Relaxed point defects in BaSiF6 (R-3m)

Each is one defect in a periodic cell, named by the atoms that it adds and removes. Nearby atoms may have rearranged, and its site needn't be the most stable one. Unless it was free, the lattice is the bulk crystal's, which may come from another functional.

One F vacancy (Ba8F47Si8, charge +1), loosely relaxed in r2SCAN:
63
Lattice="7.1988 -4.1562 -4.654 -7.1988 -4.1562 -4.654 0 8.3125 -4.654" pbc="T T T"
Si 3.596 2.078 -11.616
F 0.025 -2.8 -10.656
F -2.399 1.426 -10.655
F 2.402 1.4 -10.626
Ba 0.02 0.007 -10.462
F 2.414 -1.37 -10.301
F 0.014 2.784 -10.332
F -2.423 -1.451 -10.237
Si 3.601 -2.064 -9.307
Si 7.187 4.15 -9.306
F -1.204 3.488 -8.354
F -0.017 -6.948 -8.301
F 2.409 -2.746 -8.305
F -3.424 -0.869 -8.256
F 3.612 -0.692 -8.302
F -6.018 3.469 -8.31
F 1.179 3.479 -8.32
F 6.003 3.454 -8.301
Ba 0.09 -4.198 -8.16
Ba 3.596 2.069 -8.212
Ba -3.593 2.106 -8.132
F 2.415 -5.552 -7.975
F -2.437 -5.428 -7.971
F -0.117 -1.41 -7.968
F -5.957 0.646 -7.994
F 1.169 0.626 -7.995
F -1.208 0.697 -7.968
F 6.049 0.666 -8.002
F -3.6 4.863 -7.955
F 3.638 4.912 -8
Si -3.602 -6.197 -6.981
Si -7.166 -0.02 -6.998
Si -0.031 -0.017 -6.977
F 3.589 -4.862 -5.971
F -3.626 -4.841 -5.956
F -5.981 -0.705 -5.984
F -1.218 -0.673 -5.955
F 1.167 -0.717 -5.998
F 6.036 -0.699 -6.001
F 0.022 1.361 -5.984
F 2.428 5.54 -5.987
F -2.425 5.554 -5.953
Ba -0.083 4.195 -5.855
Ba 3.596 -2.094 -5.829
F -6.028 -3.466 -5.652
F -1.18 -3.469 -5.718
F 1.201 -3.477 -5.676
Ba -3.601 -2.067 -5.723
F -3.611 0.72 -5.654
F -2.412 2.774 -5.657
F 2.301 2.832 -5.665
F -0.01 6.938 -5.657
F 5.993 -3.483 -5.646
F 3.643 0.74 -5.573
Si 3.445 2.166 -4.763
Si 0 -4.151 -4.688
F -0.017 -2.775 -3.697
F -2.413 1.398 -3.657
F 2.624 1.327 -3.604
Ba -0.03 -0.013 -3.495
F -2.412 -1.396 -3.299
F 2.392 -1.376 -3.317
F 0.058 2.758 -3.34

One F vacancy (Ba8F47Si8, charge -1), loosely relaxed in r2SCAN:
63
Lattice="7.1988 -4.1562 -4.654 -7.1988 -4.1562 -4.654 0 8.3125 -4.654" pbc="T T T"
F 0.017 -2.788 -10.636
F -2.401 1.433 -10.641
F 2.421 1.386 -10.622
Ba -0.019 -0.001 -10.467
F -2.32 -1.324 -10.445
F 2.418 -1.392 -10.33
F -0.009 2.794 -10.315
Si -3.381 -2.204 -9.168
F -0.03 -6.934 -8.312
F 2.39 -2.739 -8.313
F 3.603 -0.7 -8.339
F -6.022 3.48 -8.3
F -1.183 3.473 -8.307
F 1.19 3.469 -8.315
F 6.008 3.468 -8.337
Ba -0.107 -4.084 -8.153
F -3.612 -0.576 -8.216
Ba -3.591 2.048 -8.144
Ba 3.593 2.073 -8.055
F -2.428 -5.531 -7.989
F 2.392 -5.538 -7.957
F -0.029 -1.365 -7.99
F -6.038 0.706 -7.998
F -1.16 0.73 -7.989
F 1.2 0.661 -7.981
F 6.001 0.692 -7.971
F -3.612 4.867 -7.983
F 3.624 4.866 -7.983
Si 3.597 -6.233 -6.979
Si -0.004 0.004 -6.987
Si 7.193 0.003 -6.986
F -3.636 -4.867 -5.987
F 3.61 -4.87 -5.966
F -6.011 -0.685 -6.002
F 1.156 -0.718 -5.986
F 6.024 -0.7 -5.981
F -1.206 -0.648 -5.991
F 0.026 1.378 -5.988
F -2.399 5.542 -5.995
F 2.418 5.525 -5.987
Ba -3.596 -2.07 -5.914
Ba 3.583 -2.057 -5.83
F 3.59 0.595 -5.791
Ba 0.065 4.109 -5.812
F 1.179 -3.466 -5.658
F 6.015 -3.474 -5.676
F -2.4 2.744 -5.659
F 0.022 6.941 -5.659
F -6.013 -3.46 -5.638
F -1.198 -3.462 -5.645
F -3.611 0.704 -5.636
F 2.534 2.691 -5.541
Si -0.003 -4.153 -4.657
Si -3.604 2.08 -4.66
F 0.003 -2.79 -3.65
F 2.296 1.333 -3.562
F -2.425 1.398 -3.644
Ba 0.021 0.012 -3.506
F -2.421 -1.385 -3.328
F 2.39 -1.434 -3.333
F -0.027 2.799 -3.344
Si 3.594 -2.076 -2.332
Si -0.003 0.005 -0.007

One F vacancy (Ba16F95Si16, atomic moments summing to 0.4 μB), relaxed in r2SCAN:
127
Lattice="7.1988 4.1562 -9.308 -7.1988 4.1562 -9.308 0 8.3125 9.308" pbc="T T T"
Ba -0.004 8.319 -15.129
F -2.419 6.926 -14.963
F 2.405 6.926 -14.961
F 0 11.098 -14.97
Si 3.594 6.24 -13.962
F -0.02 6.943 -12.641
F -1.192 9.01 -12.634
F 1.186 8.99 -12.635
Si -0.008 8.312 -11.637
F -1.205 7.636 -10.641
F 1.174 7.613 -10.641
F 0.004 9.683 -10.636
Ba -3.601 6.235 -10.465
Ba 3.598 6.238 -10.472
Ba 0.002 12.468 -10.477
F -6.019 4.849 -10.302
F -1.189 4.843 -10.308
F 1.188 4.843 -10.305
F 6.002 4.838 -10.309
F -3.61 9.023 -10.302
F 3.605 8.992 -10.321
F -2.41 11.078 -10.307
F 0 15.252 -10.307
F 2.428 11.068 -10.242
Si -0.001 4.157 -9.307
Si 7.19 4.156 -9.308
F -0.002 5.53 -8.31
F -2.421 9.708 -8.306
F 2.431 9.666 -8.253
Ba -0.002 8.319 -8.143
F -3.606 4.866 -7.972
F 3.629 4.889 -7.988
F -4.796 6.926 -7.971
F -2.417 6.924 -7.973
F 2.394 6.917 -7.976
F 4.769 6.985 -7.972
F 0 11.098 -7.981
F -1.189 13.156 -7.986
F 1.188 13.154 -7.981
Si -3.604 6.238 -6.972
Si 3.593 6.254 -6.979
Si -0.005 12.472 -6.983
F 2.417 5.542 -5.982
F -4.792 5.551 -5.973
F -2.415 5.55 -5.975
F 4.796 5.583 -5.989
F -3.603 7.609 -5.974
F 3.575 7.62 -5.974
F -1.194 11.785 -5.986
F 1.182 11.787 -5.98
F -0.005 13.845 -5.986
Ba -0.007 4.161 -5.816
Ba -3.606 10.391 -5.82
Ba 3.584 10.4 -5.808
F -2.414 2.765 -5.654
F 2.404 2.769 -5.654
F -0.002 6.943 -5.653
F -6.011 8.997 -5.662
F -1.196 9.001 -5.652
F 6.008 9.001 -5.677
F -3.608 13.179 -5.655
F 1.179 9.005 -5.649
F 3.59 13.179 -5.649
Si 3.592 2.082 -4.655
Si -0.008 8.315 -4.654
F -3.602 3.456 -3.658
F 3.594 3.454 -3.656
F -6.018 7.63 -3.658
F -1.195 7.626 -3.657
F 1.181 7.629 -3.653
F 6.001 7.633 -3.673
F -0.011 9.687 -3.653
F -2.417 13.864 -3.658
F 2.404 13.869 -3.653
Ba -3.604 6.237 -3.472
Ba 3.598 6.24 -3.487
Ba -0.004 12.47 -3.491
F 0.002 2.783 -3.328
F -1.186 4.842 -3.313
F 1.19 4.843 -3.327
F -3.594 9.025 -3.327
F 3.594 9.019 -3.322
F -4.799 11.075 -3.326
F -2.423 11.093 -3.333
F 2.406 11.08 -3.32
F 4.784 11.08 -3.323
Si 0.007 4.152 -2.326
Si -3.603 10.398 -2.329
Si 3.598 10.391 -2.324
F -1.174 3.461 -1.322
F 1.201 3.462 -1.332
F 0.013 5.519 -1.32
F -4.785 9.701 -1.328
F -2.408 9.722 -1.333
F 2.409 9.707 -1.324
F 4.787 9.705 -1.326
F -3.616 11.772 -1.333
F 3.597 11.764 -1.325
Ba -0.005 8.312 -1.166
F -2.385 6.93 -1.013
F 2.411 6.931 -1.001
F -0.001 11.096 -0.997
Si -3.561 6.212 0.033
Si 3.596 6.242 -0.001
F -0.018 1.375 0.998
F 2.4 5.563 0.998
F 3.602 7.616 0.996
F -6.018 11.789 1.002
F -1.191 11.784 0.998
F 1.188 11.783 1.002
F 6.004 11.776 0.996
F -3.555 7.609 1.055
Ba 0.013 4.149 1.158
Ba -3.606 10.39 1.163
Ba 3.597 10.393 1.161
F -0.065 6.926 1.337
F -1.194 9.017 1.332
F 1.181 8.959 1.32
Si -0.02 8.31 2.329
F -1.212 7.644 3.336
F 1.162 7.602 3.319
F 0.009 9.684 3.325
Si -0.004 4.159 4.642
F -0.009 5.533 5.635
F -2.417 9.709 5.654
F 2.405 9.707 5.652
Ba -0.005 8.312 5.822
